Relaxed crystal structures

Pt3O4 (Pm-3n), relaxed in r2SCAN:
{"group": "Pm-3n", "cell": {"a": 5.594}, "sites": [["Pt", "6c", 0.25, 0, 0.5], ["O", "8e", 0.25, 0.25, 0.25]]}

PtO2 (Pa-3), relaxed in r2SCAN:
{"group": "Pa-3", "cell": {"a": 4.919}, "sites": [["Pt", "4a", 0, 0, 0], ["O", "8c", 0.3443, 0.3443, 0.3443]]}

Pt2Bi3 (P63/mmc), relaxed in r2SCAN:
{"group": "P6_3/mmc", "cell": {"a": 4.664, "c": 13.257}, "sites": [["Pt", "4f", "1/3", "2/3", 0.1449], ["Bi", "2b", 0, 0, 0.25], ["Bi", "4f", "1/3", "2/3", 0.577]]}

PtBi2 (Pbca), relaxed in r2SCAN:
{"group": "Pbca", "cell": {"a": 6.795, "b": 6.878, "c": 13.502}, "sites": [["Pt", "8c", 0.003, 0.1657, 0.1294], ["Bi", "8c", 0.1267, 0.5383, 0.1851], ["Bi", "8c", 0.1396, 0.1934, 0.9351]]}

Pt2Bi5 (C2/c), relaxed in r2SCAN:
{"group": "C2/c", "cell": {"a": 16.722, "b": 6.877, "c": 6.756, "beta": 97.88}, "sites": [["Pt", "8f", 0.1475, 0.2481, 0.2859], ["Bi", "4e", 0, 0.0572, 0.25], ["Bi", "8f", 0.091, 0.4007, 0.9092], ["Bi", "8f", 0.1952, 0.1244, 0.6786]]}

PtBi3 (Im-3), relaxed in r2SCAN:
{"group": "Im-3", "cell": {"a": 9.905}, "sites": [["Pt", "8c", 0.25, 0.25, 0.25], ["Bi", "24g", 0, 0.1568, 0.3384]]}
